Relaxed structures from a DFT study of gaseous La(iPrCp)2; name: bis(isopropylcyclopentadienyl)lanthanum

They can include metastable forms and fragments. An ion may have rearranged or come apart. Learned potentials proposed many of the starting structures.

The neutral form of La(iPrCp)2 (16 C, 22 H and 1 La atoms, doublet), relaxed in ωB97X-D3(BJ):
39
pbc="F F F"
La 0.715 -2.01 -0.027
C -1.076 -1.971 2.083
C -1.23 -0.709 1.455
C -0.957 0.655 2.056
C -2.256 1.256 2.615
C 0.132 0.621 3.131
C -1.818 -0.938 0.18
C -2.035 -2.329 0.02
C -1.563 -2.971 1.193
H -0.691 -2.142 3.088
H -0.613 1.314 1.239
H -2.65 0.625 3.429
H -3.031 1.319 1.836
H -2.085 2.269 3.016
H 1.062 0.168 2.75
H 0.362 1.638 3.487
H -0.195 0.031 4.002
H -2.087 -0.162 -0.538
H -2.504 -2.809 -0.84
H -1.616 -4.042 1.405
C 2.002 0.424 -0.188
C 1.39 0.262 -1.461
C 0.312 1.16 -2.031
C 0.933 2.461 -2.564
C -0.52 0.472 -3.116
C 2.061 -0.8 -2.121
C 3.078 -1.289 -1.252
C 3.05 -0.521 -0.06
H 1.728 1.179 0.551
H -0.365 1.433 -1.201
H 0.156 3.146 -2.941
H 1.5 2.98 -1.776
H 1.629 2.242 -3.389
H 0.098 0.244 -3.999
H -0.95 -0.477 -2.755
H -1.345 1.122 -3.448
H 1.861 -1.152 -3.133
H 3.793 -2.081 -1.489
H 3.725 -0.618 0.792

The cation of La(iPrCp)2 (16 C, 22 H and 1 La atoms, charge +1, singlet), relaxed in ωB97X-D3(BJ):
39
pbc="F F F"
La 0.091 -0.155 -0.716
C -0.238 2.042 0.771
C -0.485 2.463 -0.561
C -1.841 2.678 -1.208
C -2.886 3.221 -0.233
C -2.314 1.353 -1.834
C 0.756 2.438 -1.254
C 1.764 2.011 -0.35
C 1.151 1.756 0.899
H -0.974 1.978 1.574
H -1.71 3.404 -2.026
H -3.103 2.496 0.569
H -3.832 3.433 -0.753
H -2.536 4.152 0.236
H -3.279 1.456 -2.352
H -1.608 0.979 -2.606
H -2.487 0.577 -1.058
H 0.91 2.742 -2.292
H 2.832 1.941 -0.567
H 1.661 1.465 1.819
C -0.057 -1.528 1.573
C 0.476 -2.447 0.632
C 1.933 -2.839 0.474
C 2.612 -1.864 -0.506
C 2.685 -2.883 1.804
C -0.562 -2.772 -0.283
C -1.732 -2.064 0.098
C -1.42 -1.287 1.239
H 0.469 -1.102 2.428
H 1.962 -3.842 0.018
H 2.132 -1.875 -1.508
H 3.666 -2.12 -0.689
H 2.636 -0.83 -0.099
H 3.715 -3.242 1.658
H 2.184 -3.557 2.514
H 2.743 -1.884 2.266
H -0.482 -3.483 -1.109
H -2.713 -2.143 -0.375
H -2.118 -0.671 1.808

The anion of La(iPrCp)2 (16 C, 22 H and 1 La atoms, charge -1, singlet), relaxed in ωB97X-D3(BJ):
39
pbc="F F F"
La 0.743 -2.109 -0.03
C -1.111 -1.965 2.077
C -1.222 -0.7 1.443
C -0.922 0.657 2.045
C -2.208 1.296 2.594
C 0.157 0.599 3.129
C -1.801 -0.916 0.165
C -2.055 -2.301 0.007
C -1.621 -2.952 1.189
H -0.714 -2.151 3.076
H -0.554 1.308 1.232
H -2.627 0.676 3.405
H -2.974 1.377 1.807
H -2.014 2.306 2.996
H 1.074 0.115 2.755
H 0.413 1.611 3.485
H -0.192 0.018 3.999
H -2.03 -0.136 -0.564
H -2.5 -2.777 -0.868
H -1.661 -4.026 1.383
C 1.968 0.422 -0.169
C 1.378 0.257 -1.449
C 0.289 1.137 -2.025
C 0.883 2.456 -2.545
C -0.52 0.44 -3.121
C 2.085 -0.781 -2.111
C 3.105 -1.249 -1.238
C 3.039 -0.499 -0.037
H 1.66 1.156 0.578
H -0.402 1.392 -1.202
H 0.094 3.129 -2.927
H 1.432 2.982 -1.748
H 1.593 2.257 -3.365
H 0.112 0.227 -3.999
H -0.928 -0.52 -2.767
H -1.357 1.075 -3.459
H 1.888 -1.151 -3.118
H 3.811 -2.053 -1.456
H 3.688 -0.609 0.832
